Relaxed structures from a DFT study of O on C's site in SiC (P63mc)

They can include metastable forms and reference structures, such as a clean host or a free molecule. Learned potentials proposed many of the starting structures, and made any amorphous part.

A periodic cell (C47OSi48, charge +2), relaxed in r2SCAN:
96
Lattice="0 0 10.0772 9.2335 5.3309 0 0 10.6619 0" pbc="T T T"
C 1.536 2.646 1.88
C 4.615 2.665 1.886
C -0.001 5.331 1.885
C 3.079 5.33 1.883
C 6.174 5.339 1.879
C 1.521 8.008 1.879
C 4.616 7.996 1.885
C 7.696 7.977 1.879
C 3.057 10.669 1.88
C 6.154 10.663 1.883
C 7.708 13.338 1.879
O 9.232 15.981 1.874
Si 3.083 1.78 2.53
Si 4.611 4.436 2.526
Si 1.535 4.45 2.527
Si 3.082 7.105 2.526
Si 6.146 7.112 2.53
Si 4.618 9.767 2.527
Si 7.693 9.781 2.527
Si 6.146 12.437 2.527
Si 9.23 12.429 2.529
Si 7.602 4.389 2.554
Si 9.232 7.224 2.56
Si 1.625 9.72 2.553
C 3.08 1.779 4.415
C 1.538 4.439 4.415
C 4.619 4.445 4.415
C 7.704 4.448 4.402
C 3.073 7.11 4.414
C 6.151 7.11 4.415
C 9.232 7.097 4.404
C 1.526 9.779 4.401
C 4.611 9.776 4.415
C 7.693 9.77 4.415
C 6.157 12.441 4.415
C 9.232 12.434 4.414
Si -0.001 0 5.046
Si 1.552 2.668 5.046
Si 4.621 2.669 5.044
Si -0.001 5.325 5.044
Si 3.078 5.332 5.042
Si 6.147 5.341 5.044
Si 1.533 7.984 5.044
Si 4.611 7.999 5.044
Si 7.681 7.999 5.045
Si 3.085 10.672 5.044
Si 6.154 10.662 5.042
Si 7.698 13.315 5.044
C 0 0 6.927
C 1.538 2.664 6.93
C 4.616 2.665 6.927
C 0 5.331 6.927
C 3.078 5.331 6.926
C 6.158 5.33 6.929
C 1.538 7.999 6.928
C 4.616 7.996 6.927
C 7.697 7.995 6.93
C 3.075 10.661 6.929
C 6.155 10.661 6.926
C 7.694 13.329 6.928
Si 1.543 0.891 7.547
Si 7.692 6.221 7.548
Si 0 8.881 7.546
Si 0.001 3.558 7.555
Si 3.082 3.557 7.556
Si 6.153 3.552 7.555
Si 1.54 6.217 7.555
Si 4.615 6.221 7.555
Si 3.082 8.883 7.555
Si 6.154 8.887 7.555
Si 7.694 11.547 7.555
Si 4.62 11.551 7.555
C 1.54 0.889 9.469
C 0.002 3.557 9.451
C 3.077 3.553 9.453
C 6.154 3.553 9.45
C 1.54 6.222 9.452
C 4.62 6.22 9.452
C 7.696 6.219 9.47
C 0 8.885 9.468
C 3.081 8.884 9.451
C 6.159 8.883 9.452
C 4.615 11.55 9.452
C 7.696 11.553 9.452
Si 0 10.66 9.95
Si 1.537 2.679 10.064
Si 4.613 2.663 10.071
Si 0 5.335 10.071
Si 3.078 5.331 10.068
Si 6.145 5.322 10.064
Si 1.551 7.991 10.064
Si 4.62 7.995 10.071
Si 7.697 8.009 10.064
Si 3.088 10.654 10.064
Si 6.156 10.662 10.068
Si 7.681 13.322 10.064

A periodic cell (C47OSi48), relaxed in r2SCAN:
96
Lattice="0 0 10.0772 9.2335 5.3309 0 0 10.6619 0" pbc="T T T"
Si 1.542 2.655 0.013
Si 0.002 5.323 0.002
Si 3.087 5.322 0.003
Si 4.624 7.987 0.002
Si 7.693 7.991 0.013
Si 6.15 10.653 0.003
Si 4.613 13.319 0.003
O 0.013 10.24 1.721
C 1.565 2.701 1.887
C 4.612 2.665 1.888
C 0.002 5.328 1.885
C 3.093 5.339 1.888
C 6.191 5.323 1.881
C 1.549 7.961 1.878
C 4.62 7.995 1.888
C 7.658 8.046 1.882
C 3.048 10.659 1.881
C 6.133 10.671 1.888
C 7.685 13.3 1.88
Si 3.064 1.783 2.512
Si 1.545 4.449 2.526
Si 4.624 4.435 2.517
Si -0.001 7.089 2.506
Si 3.091 7.098 2.516
Si 6.167 7.113 2.511
Si 1.587 9.695 2.511
Si 4.604 9.771 2.519
Si 7.687 9.784 2.525
Si 6.136 12.433 2.516
Si 7.655 15.04 2.516
Si 9.217 7.347 2.609
C 3.069 1.781 4.412
C 1.546 4.449 4.419
C 4.621 4.445 4.412
C 3.08 7.11 4.41
C 6.16 7.113 4.41
C 1.52 9.777 4.379
C 4.608 9.777 4.412
C 7.683 9.782 4.419
C 6.15 12.441 4.41
C 9.232 12.433 4.404
C 7.709 15.107 4.381
C 9.231 7.149 4.463
Si 4.614 2.667 5.036
Si -0.001 5.324 5.039
Si 3.083 5.334 5.04
Si 6.161 5.337 5.028
Si 9.232 5.352 5.02
Si 1.537 7.989 5.027
Si 4.617 7.999 5.036
Si 3.071 10.667 5.029
Si 6.148 10.665 5.04
Si 7.695 13.319 5.027
Si 1.542 2.684 5.064
Si 7.689 8.016 5.064
C 1.545 2.661 6.949
C 0 5.324 6.927
C 3.085 5.325 6.927
C 6.167 5.323 6.921
C 1.542 7.987 6.912
C 4.617 7.991 6.924
C 7.689 7.992 6.949
C 0 10.649 6.918
C 3.068 10.654 6.922
C 6.148 10.656 6.927
C 4.616 13.323 6.925
C 7.693 13.316 6.912
Si 0.001 8.864 7.535
Si 0.002 3.548 7.568
Si 3.083 3.55 7.568
Si 1.544 6.207 7.553
Si 4.625 6.214 7.555
Si 7.701 6.211 7.561
Si 3.078 8.876 7.552
Si 6.151 8.881 7.567
Si 1.535 11.542 7.56
Si 4.611 11.545 7.555
Si 7.692 11.538 7.554
Si 6.158 14.207 7.552
C 1.548 6.202 9.447
C 0.003 8.847 9.424
C 7.691 11.533 9.447
C 6.16 14.203 9.449
C 0.003 3.543 9.462
C 3.082 3.546 9.459
C 4.629 6.211 9.45
C 7.716 6.196 9.478
C 3.079 8.873 9.45
C 6.157 8.878 9.456
C 1.527 11.528 9.473
C 4.612 11.543 9.45
Si 0.005 10.603 10.001
Si 6.159 5.319 10.074
Si 1.544 7.969 10.067
Si 3.078 10.653 10.074
Si 7.693 13.3 10.067

A periodic cell (C47OSi48, charge +1, atomic moments summing to 0.4 μB), relaxed in r2SCAN:
96
Lattice="0 0 10.0772 9.2335 5.3309 0 0 10.6619 0" pbc="T T T"
C 1.54 2.655 1.88
C 4.616 2.665 1.885
C 0 5.33 1.886
C 3.077 5.332 1.887
C 6.166 5.334 1.88
C 1.529 7.996 1.879
C 4.616 7.997 1.886
C 7.689 7.989 1.879
C 3.068 10.67 1.88
C 6.154 10.661 1.887
C 7.702 13.334 1.88
O 9.23 15.981 1.869
Si 3.081 1.78 2.521
Si 1.535 4.445 2.524
Si 4.614 4.435 2.523
Si 3.078 7.108 2.524
Si 6.148 7.11 2.52
Si 4.615 9.77 2.524
Si 7.694 9.776 2.524
Si 6.147 12.44 2.523
Si 9.231 12.432 2.52
Si 7.604 4.39 2.557
Si 9.226 7.225 2.557
Si 1.628 9.714 2.551
C 3.077 1.777 4.412
C 1.537 4.44 4.414
C 4.615 4.443 4.413
C 7.697 4.445 4.409
C 3.074 7.107 4.413
C 6.152 7.108 4.411
C 9.231 7.101 4.409
C 1.53 9.777 4.406
C 4.613 9.774 4.414
C 7.691 9.771 4.414
C 6.154 12.438 4.413
C 9.231 12.436 4.411
Si 1.547 2.669 5.043
Si 4.618 2.666 5.041
Si 3.076 5.33 5.042
Si 6.146 5.337 5.043
Si 9.232 5.33 5.044
Si 1.536 7.987 5.042
Si 4.612 7.998 5.041
Si 7.684 8 5.043
Si 3.084 10.667 5.042
Si 6.154 10.662 5.042
Si 9.232 10.658 5.041
Si 7.695 13.316 5.042
C -0.001 0 6.928
C 1.537 2.664 6.929
C 4.616 2.665 6.926
C -0.001 5.331 6.927
C 3.077 5.33 6.927
C 6.157 5.33 6.928
C 1.539 7.998 6.927
C 4.616 7.996 6.927
C 7.696 7.995 6.928
C 3.076 10.661 6.928
C 6.155 10.662 6.927
C 7.694 13.329 6.928
Si 0.001 8.881 7.55
Si 1.543 0.891 7.551
Si 0.001 3.557 7.557
Si 3.08 3.555 7.557
Si 6.154 3.553 7.556
Si 1.54 6.218 7.556
Si 4.616 6.22 7.556
Si 7.692 6.221 7.551
Si 3.08 8.884 7.557
Si 6.154 8.886 7.557
Si 7.695 11.549 7.556
Si 4.619 11.551 7.556
C 1.543 0.891 9.462
C 0.002 3.557 9.453
C 3.08 3.556 9.452
C 6.157 3.554 9.452
C 1.543 6.221 9.451
C 4.62 6.22 9.451
C 7.697 6.219 9.464
C 0.001 8.886 9.462
C 3.082 8.886 9.453
C 6.159 8.887 9.452
C 4.619 11.551 9.452
C 7.697 11.552 9.452
Si 0.004 10.662 9.96
Si 1.541 2.674 10.069
Si 4.614 2.664 10.074
Si 0.001 5.336 10.075
Si 3.08 5.332 10.074
Si 6.148 5.328 10.069
Si 1.546 7.991 10.069
Si 4.622 7.995 10.075
Si 7.694 8.005 10.069
Si 3.086 10.66 10.069
Si 6.157 10.663 10.074
Si 7.688 13.323 10.069

A periodic cell (C47OSi48, charge +2), relaxed in r2SCAN:
96
Lattice="0 0 10.0772 9.2335 5.3309 0 0 10.6619 0" pbc="T T T"
C 0 0.003 1.91
C 1.537 2.664 1.907
C 4.614 2.664 1.885
C 0 5.334 1.886
C 3.076 5.328 1.885
C 6.153 5.328 1.886
C 1.539 7.999 1.886
C 4.619 7.995 1.886
C 7.697 7.995 1.91
C 3.081 10.66 1.886
C 6.158 10.66 1.886
C 7.695 13.33 1.886
Si 0.001 1.777 2.405
Si 4.612 4.439 2.513
Si 7.681 4.437 2.507
Si 1.536 4.455 2.508
Si 3.077 7.106 2.508
Si 6.144 7.098 2.507
Si 1.55 9.767 2.507
Si 4.62 9.77 2.513
Si 7.695 9.786 2.507
Si 3.087 12.43 2.508
Si 6.154 12.438 2.508
Si 9.232 12.442 2.512
O 0.005 1.786 4.401
C 3.061 1.767 4.406
C 1.523 4.433 4.406
C 4.616 4.441 4.41
C 7.694 4.461 4.405
C 0 7.109 4.41
C 3.079 7.107 4.407
C 6.174 7.097 4.405
C 1.54 9.791 4.406
C 4.618 9.772 4.41
C 7.711 9.764 4.406
C 6.155 12.439 4.407
Si 4.623 2.67 5.044
Si 0.001 5.342 5.05
Si 3.086 5.332 5.044
Si 1.54 7.987 5.043
Si 4.612 8 5.044
Si 3.09 10.656 5.05
Si 6.151 10.665 5.043
Si 7.696 13.319 5.044
Si 1.631 2.719 5.07
Si 6.146 5.324 5.051
Si 7.601 8.052 5.072
Si 0.001 10.543 5.075
C 0.002 0.018 6.915
C 1.522 2.655 6.914
C 0.001 5.335 6.927
C 3.075 5.329 6.926
C 6.154 5.328 6.928
C 1.541 8 6.925
C 4.621 7.992 6.925
C 7.713 7.987 6.913
C 3.083 10.659 6.927
C 6.161 10.66 6.925
C 4.615 13.324 6.925
C 7.694 13.331 6.926
Si 0.002 3.568 7.561
Si 3.086 3.557 7.559
Si 1.542 6.223 7.562
Si 4.615 6.217 7.562
Si 7.684 6.212 7.561
Si 0.002 8.875 7.56
Si 3.083 8.882 7.562
Si 6.15 8.889 7.559
Si 1.554 11.543 7.561
Si 4.622 11.549 7.562
Si 7.697 11.554 7.562
Si 6.154 14.213 7.562
C 0.002 3.555 9.451
C 3.074 3.551 9.453
C 6.155 3.554 9.452
C 1.54 6.223 9.452
C 4.617 6.217 9.452
C 7.697 6.22 9.451
C 0.002 8.893 9.454
C 3.084 8.884 9.452
C 6.165 8.881 9.453
C 4.622 11.548 9.452
C 1.542 11.55 9.451
C 7.698 11.554 9.452
Si 0.001 0.004 10.066
Si 1.537 2.664 10.065
Si 0.001 5.338 10.072
Si 3.076 5.333 10.072
Si 6.151 5.327 10.072
Si 1.544 7.998 10.073
Si 4.618 7.992 10.073
Si 7.699 7.995 10.066
Si 3.085 10.658 10.072
Si 6.161 10.664 10.073
Si 4.618 13.323 10.072
Si 7.692 13.329 10.073

A periodic cell (C47OSi48), relaxed in r2SCAN:
96
Lattice="0 0 10.0772 9.2335 5.3309 0 0 10.6619 0" pbc="T T T"
Si 0 5.332 -0.001
Si 6.155 5.33 0
Si 4.614 7.997 0.019
Si 7.701 7.994 0.013
Si 6.152 10.666 0.017
C 1.564 2.664 1.867
C 0.001 5.325 1.887
C 3.082 5.324 1.885
C 6.161 5.332 1.889
C 1.546 7.981 1.881
C 4.627 7.989 1.905
C 7.737 7.973 1.941
C 0.013 10.628 1.86
C 3.085 10.657 1.889
C 6.163 10.66 1.901
C 4.626 13.329 1.884
C 7.701 13.323 1.884
Si 0.068 1.726 2.424
Si 1.54 4.439 2.505
Si 4.622 4.442 2.52
Si 0.004 7.101 2.52
Si 3.084 7.098 2.526
Si 6.167 7.103 2.549
Si 1.558 9.748 2.512
Si 4.625 9.768 2.529
Si 7.699 9.775 2.545
Si 3.099 12.433 2.52
Si 6.16 12.439 2.526
Si 7.696 15.098 2.502
O 0.489 1.447 4.122
C 1.521 4.416 4.395
C 4.624 4.451 4.413
C 7.712 4.47 4.397
C 0.001 7.105 4.415
C 3.074 7.095 4.418
C 6.143 7.116 4.434
C 1.574 9.726 4.409
C 4.621 9.771 4.421
C 7.661 9.84 4.423
C 3.101 12.442 4.418
C 6.152 12.466 4.417
Si 1.554 2.662 5.026
Si 4.625 2.68 5.04
Si 3.079 5.319 5.033
Si 6.163 5.351 5.04
Si 1.549 7.968 5.042
Si 0.048 10.581 5.016
Si 3.094 10.654 5.039
Si 9.219 10.655 5.037
Si 7.7 13.334 5.035
Si 4.618 7.995 5.053
Si 6.143 10.684 5.052
Si 7.621 8.099 5.151
C 0 0.023 6.887
C 1.517 2.651 6.899
C 4.614 2.67 6.926
C 3.072 5.328 6.92
C 6.157 5.335 6.927
C 1.537 7.993 6.926
C 4.606 7.999 6.941
C 3.077 10.66 6.928
C 6.143 10.671 6.942
C 9.228 10.656 6.925
C 7.693 13.331 6.92
C 7.64 8.024 7.023
Si 1.54 0.889 7.548
Si 3.072 3.551 7.539
Si 9.232 14.218 7.535
Si 6.155 3.559 7.554
Si 1.534 6.214 7.555
Si 4.614 6.223 7.558
Si 7.689 6.241 7.559
Si 3.074 8.883 7.562
Si 6.13 8.898 7.597
Si 9.214 8.876 7.558
Si 4.613 11.558 7.564
Si 7.689 11.551 7.558
C 1.539 0.888 9.44
C 3.08 3.556 9.437
C 1.54 6.217 9.449
C 0.002 8.88 9.433
C 6.159 14.216 9.45
C 0.005 3.555 9.458
C 4.619 6.222 9.456
C 7.698 6.216 9.457
C 3.078 8.884 9.458
C 6.146 8.893 9.5
C 7.694 11.548 9.455
C 4.615 11.554 9.458
Si 1.548 2.668 10.056
Si 4.618 2.667 10.072
Si 3.079 5.331 10.071
Si 1.541 7.992 10.069
Si 0.002 10.648 10.052
Si 3.079 10.661 10.076
Si 7.695 13.324 10.07

A periodic cell (C47OSi48, charge +1, atomic moments summing to 0.4 μB), relaxed in r2SCAN:
96
Lattice="0 0 10.0772 9.2335 5.3309 0 0 10.6619 0" pbc="T T T"
Si 6.15 5.328 0
Si 4.61 7.995 0.01
Si 7.697 7.993 0.008
Si 6.152 10.666 0.011
C 1.547 2.658 1.894
C 3.074 5.324 1.889
C 6.154 5.33 1.89
C 1.538 7.991 1.886
C 4.618 7.991 1.897
C 7.719 7.979 1.938
C 0.007 10.651 1.893
C 3.08 10.66 1.888
C 6.159 10.659 1.897
C 9.232 10.659 1.889
C 4.62 13.328 1.886
C 7.697 13.329 1.89
Si 0.037 1.75 2.445
Si 1.533 4.444 2.51
Si 4.614 4.44 2.52
Si 7.688 4.44 2.51
Si 3.075 7.102 2.521
Si 6.149 7.098 2.528
Si 1.553 9.758 2.513
Si 4.618 9.769 2.522
Si 7.696 9.778 2.526
Si 3.095 12.432 2.514
Si 6.157 12.439 2.521
Si 9.232 12.436 2.519
O 0.274 1.609 4.28
C 1.516 4.412 4.405
C 4.616 4.446 4.416
C 7.709 4.473 4.407
C 3.06 7.097 4.415
C 6.119 7.097 4.416
C 1.555 9.755 4.412
C 4.612 9.774 4.417
C 7.68 9.818 4.414
C 3.095 12.434 4.412
C 9.229 12.435 4.415
C 6.153 12.459 4.416
Si 1.618 2.679 5.043
Si 4.629 2.677 5.045
Si 3.077 5.325 5.042
Si 6.152 5.333 5.05
Si 1.536 7.977 5.045
Si 0.033 10.575 5.044
Si 3.087 10.656 5.045
Si 9.225 10.663 5.047
Si 7.698 13.329 5.043
Si 4.593 8 5.053
Si 6.138 10.68 5.054
Si 7.44 8.149 5.161
C 1.514 2.653 6.896
C 4.61 2.667 6.929
C 3.069 5.33 6.926
C 6.151 5.332 6.931
C 9.228 5.353 6.901
C 1.533 7.997 6.929
C 4.603 7.996 6.938
C 3.073 10.662 6.928
C 6.146 10.671 6.939
C 9.227 10.66 6.929
C 7.69 13.331 6.926
C 7.671 8.005 6.983
Si 3.075 3.556 7.55
Si 6.152 3.555 7.563
Si 1.533 6.22 7.562
Si 4.61 6.222 7.564
Si 7.687 6.221 7.56
Si 3.071 8.884 7.567
Si 6.131 8.896 7.583
Si 9.223 8.887 7.562
Si 1.54 11.548 7.555
Si 4.612 11.555 7.567
Si 7.688 11.553 7.564
Si 9.228 14.213 7.551
C 1.535 0.889 9.447
C 3.072 3.552 9.446
C 9.232 14.22 9.447
C 0.001 3.552 9.457
C 6.153 3.554 9.455
C 1.537 6.22 9.454
C 4.614 6.219 9.457
C 7.695 6.217 9.456
C 3.075 8.886 9.458
C 6.151 8.887 9.485
C 4.614 11.551 9.458
C 7.693 11.551 9.458
Si 1.54 2.664 10.065
Si 4.614 2.664 10.075
Si 3.074 5.331 10.075
Si 1.538 7.995 10.074
Si 3.078 10.661 10.076
Si 9.231 10.665 10.076
Si 7.691 13.327 10.076
Si 9.232 15.989 10.066

A periodic cell (C47OSi48, charge +1, atomic moments summing to 0.4 μB), relaxed in r2SCAN:
96
Lattice="0 0 10.0772 9.2335 5.3309 0 0 10.6619 0" pbc="T T T"
C -0.001 -0.001 1.903
C 1.539 2.665 1.901
C 4.615 2.664 1.886
C 0.001 5.333 1.886
C 3.077 5.33 1.886
C 6.153 5.329 1.885
C 1.539 7.997 1.886
C 4.618 7.995 1.886
C 7.694 7.996 1.902
C 3.08 10.66 1.886
C 6.157 10.661 1.886
C 7.694 13.328 1.886
Si -0.001 1.777 2.414
Si 4.612 4.439 2.514
Si 7.684 4.437 2.51
Si 1.538 4.452 2.51
Si 3.077 7.107 2.515
Si 6.146 7.1 2.51
Si 1.548 9.767 2.51
Si 4.62 9.77 2.516
Si 7.694 9.784 2.51
Si 3.085 12.433 2.51
Si 6.154 12.438 2.515
Si 9.232 12.442 2.516
O 0.006 1.786 4.392
C 1.529 4.439 4.406
C 4.616 4.441 4.409
C 7.691 4.457 4.407
C 0 7.111 4.411
C 3.079 7.107 4.411
C 6.168 7.096 4.406
C 1.551 9.78 4.404
C 4.62 9.771 4.411
C 7.708 9.779 4.404
C 3.07 12.431 4.405
C 6.155 12.438 4.411
Si 4.62 2.67 5.042
Si 0.001 5.342 5.045
Si 3.085 5.331 5.042
Si 6.147 5.325 5.047
Si 1.54 7.992 5.044
Si 4.617 7.998 5.043
Si 3.089 10.655 5.045
Si 6.154 10.664 5.043
Si 7.697 13.324 5.044
Si 1.631 2.718 5.075
Si 7.598 8.063 5.074
Si 0.01 10.539 5.077
C 1.529 2.659 6.92
C 0 5.33 6.927
C 3.075 5.331 6.925
C 6.155 5.329 6.928
C 9.232 5.343 6.923
C 1.54 7.997 6.926
C 4.618 7.993 6.925
C 7.705 7.987 6.922
C 3.078 10.66 6.926
C 6.158 10.661 6.926
C 4.616 13.323 6.925
C 7.693 13.328 6.925
Si 0.003 3.557 7.561
Si 3.084 3.556 7.553
Si 1.541 6.221 7.56
Si 4.615 6.219 7.558
Si 7.69 6.215 7.564
Si 0 8.879 7.552
Si 3.082 8.881 7.558
Si 6.152 8.885 7.551
Si 1.545 11.549 7.56
Si 4.62 11.549 7.56
Si 7.695 11.553 7.558
Si 6.156 14.212 7.559
C 0.003 3.555 9.452
C 3.079 3.553 9.45
C 1.541 6.22 9.452
C 4.618 6.22 9.451
C 7.696 6.219 9.455
C 0.003 8.887 9.452
C 3.081 8.885 9.451
C 6.16 8.885 9.45
C 4.619 11.55 9.452
C 1.542 11.551 9.452
C 7.697 11.552 9.451
C 6.157 14.215 9.451
Si 0.002 0 10.067
Si 1.54 2.665 10.066
Si 0.001 5.337 10.072
Si 3.078 5.332 10.072
Si 6.151 5.328 10.072
Si 1.542 7.996 10.073
Si 4.617 7.995 10.072
Si 7.696 7.997 10.066
Si 3.084 10.659 10.072
Si 6.158 10.664 10.073
Si 4.619 13.325 10.072
Si 7.694 13.327 10.073

A periodic cell (C47OSi48), relaxed in r2SCAN:
96
Lattice="0 0 10.0772 9.2335 5.3309 0 0 10.6619 0" pbc="T T T"
C 0.006 0.009 1.874
C 1.527 2.663 1.909
C 4.627 2.674 1.859
C 0.008 5.347 1.854
C 3.086 5.339 1.861
C 6.17 5.344 1.854
C 1.547 8.011 1.86
C 4.624 8.004 1.86
C 7.701 8.005 1.874
C 3.092 10.667 1.853
C 6.167 10.669 1.862
C 7.703 13.338 1.859
Si 9.212 7.102 2.445
Si 7.692 4.443 2.49
Si 1.54 4.464 2.497
Si 4.629 4.452 2.49
Si 0.007 7.121 2.493
Si 3.083 7.114 2.504
Si 6.15 7.112 2.489
Si 1.558 9.783 2.483
Si 4.627 9.779 2.494
Si 7.708 9.792 2.484
Si 3.094 12.438 2.496
Si 6.162 12.449 2.505
O 8.972 6.961 4.256
C 7.697 4.445 4.386
C 1.531 4.513 4.36
C 4.66 4.473 4.364
C 0.008 7.125 4.386
C 3.086 7.12 4.396
C 6.154 7.116 4.385
C 1.539 9.82 4.378
C 4.631 9.779 4.387
C 7.727 9.757 4.378
C 3.131 12.404 4.359
C 6.168 12.446 4.397
Si 0.018 5.349 5.013
Si 6.161 5.338 5.014
Si 1.551 8.006 5.011
Si 4.611 8.008 5.015
Si 7.633 8.021 5.009
Si 3.096 10.675 5.014
Si 6.165 10.676 5.014
Si 7.699 13.324 5.015
Si 9.219 15.937 5.009
Si 4.588 2.717 5.053
Si 3.105 5.288 5.054
Si 2.11 2.999 5.258
C 0.011 0.041 6.865
C 0.019 5.343 6.9
C 6.167 5.343 6.903
C 3.096 5.39 6.936
C 1.552 8.022 6.895
C 4.64 8.017 6.899
C 7.731 7.991 6.867
C 3.096 10.679 6.899
C 6.182 10.666 6.897
C 4.675 13.322 6.935
C 7.72 13.345 6.898
C 1.53 2.664 6.984
Si 1.558 0.907 7.535
Si 0.022 3.564 7.537
Si 3.109 3.575 7.464
Si 1.561 6.247 7.539
Si 4.628 6.246 7.542
Si 7.703 6.228 7.524
Si 0.018 8.901 7.514
Si 3.097 8.898 7.527
Si 6.175 8.897 7.514
Si 4.65 11.563 7.539
Si 7.713 11.568 7.528
Si 6.183 14.22 7.543
C 0.011 3.57 9.434
C 3.098 3.569 9.428
C 6.176 3.574 9.434
C 1.548 6.236 9.432
C 4.637 6.234 9.434
C 7.715 6.236 9.419
C 0.016 8.91 9.418
C 3.096 8.892 9.421
C 6.179 8.893 9.418
C 1.556 11.557 9.433
C 4.634 11.557 9.432
C 7.707 11.57 9.423
Si 0.017 0.016 10.044
Si 4.627 2.682 10.046
Si 3.092 5.337 10.048
Si 6.171 5.346 10.047
Si 0.01 5.351 10.047
Si 1.554 8.01 10.046
Si 4.632 8.006 10.049
Si 7.711 8.011 10.044
Si 3.098 10.667 10.046
Si 6.172 10.675 10.049
Si 7.707 13.344 10.048
Si 1.557 2.68 10.05

A periodic cell (C47OSi48), relaxed in r2SCAN:
96
Lattice="0 0 10.0772 9.2335 5.3309 0 0 10.6619 0" pbc="T T T"
Si 1.558 2.657 0.004
Si 0.018 5.323 0.01
Si 3.097 5.321 0.011
Si 6.169 5.319 0.013
Si 1.557 7.983 0.021
Si 4.635 7.986 0.012
Si 7.709 7.988 0.004
Si 0.017 10.651 0.018
Si 3.1 10.652 0.01
Si 6.173 10.653 0.009
Si 4.635 13.317 0.011
Si 7.714 13.316 0.021
C 0.019 0.02 1.946
C 1.56 2.67 1.905
C 0.016 5.327 1.898
C 3.099 5.327 1.901
C 6.17 5.323 1.899
C 1.559 7.992 1.909
C 4.637 7.991 1.904
C 7.706 8.001 1.905
C 3.097 10.655 1.898
C 6.17 10.658 1.899
C 4.63 13.321 1.903
C 7.71 13.325 1.91
Si 0.015 1.815 2.473
Si 4.633 4.435 2.536
Si 1.558 4.455 2.53
Si 0.017 7.104 2.538
Si 3.097 7.102 2.545
Si 6.168 7.095 2.527
Si 1.567 9.766 2.542
Si 4.634 9.768 2.538
Si 7.707 9.786 2.53
Si 3.096 12.427 2.527
Si 6.17 12.433 2.543
Si 7.702 15.1 2.543
O 0.01 2.121 4.276
C 4.637 4.431 4.429
C 1.562 4.454 4.425
C 0.017 7.092 4.426
C 3.107 7.088 4.437
C 6.2 7.094 4.42
C 1.608 9.728 4.418
C 4.635 9.764 4.432
C 7.709 9.791 4.424
C 3.068 12.428 4.419
C 6.167 12.423 4.434
C 7.675 15.077 4.424
Si 1.605 2.712 5.058
Si 0.018 5.335 5.056
Si 3.11 5.325 5.059
Si 6.176 5.318 5.058
Si 1.548 7.982 5.076
Si 4.64 7.989 5.059
Si 7.652 8.06 5.059
Si 3.093 10.647 5.056
Si 6.165 10.66 5.059
Si 4.635 13.321 5.055
Si 7.725 13.318 5.076
Si 0.034 10.289 5.207
C 1.54 2.649 6.913
C 0.018 5.318 6.944
C 3.096 5.315 6.942
C 6.176 5.321 6.944
C 4.637 7.984 6.94
C 7.724 7.979 6.918
C 3.087 10.651 6.942
C 6.17 10.65 6.942
C 4.631 13.312 6.939
C 1.567 7.97 6.959
C 0.012 10.638 7.019
C 7.7 13.303 6.959
Si 0.019 3.539 7.569
Si 3.095 3.54 7.556
Si 1.564 6.203 7.581
Si 4.633 6.209 7.57
Si 7.721 6.209 7.58
Si 0.016 8.858 7.563
Si 3.097 8.867 7.575
Si 6.172 8.873 7.553
Si 1.544 11.543 7.575
Si 4.632 11.538 7.572
Si 7.708 11.538 7.577
Si 6.175 14.199 7.573
C 0.018 3.541 9.462
C 3.095 3.543 9.459
C 1.559 6.204 9.474
C 4.635 6.211 9.465
C 7.709 6.212 9.475
C 0.021 8.864 9.487
C 3.098 8.875 9.472
C 6.176 8.875 9.458
C 1.559 11.543 9.473
C 4.636 11.542 9.465
C 7.713 11.539 9.471
C 6.174 14.205 9.469
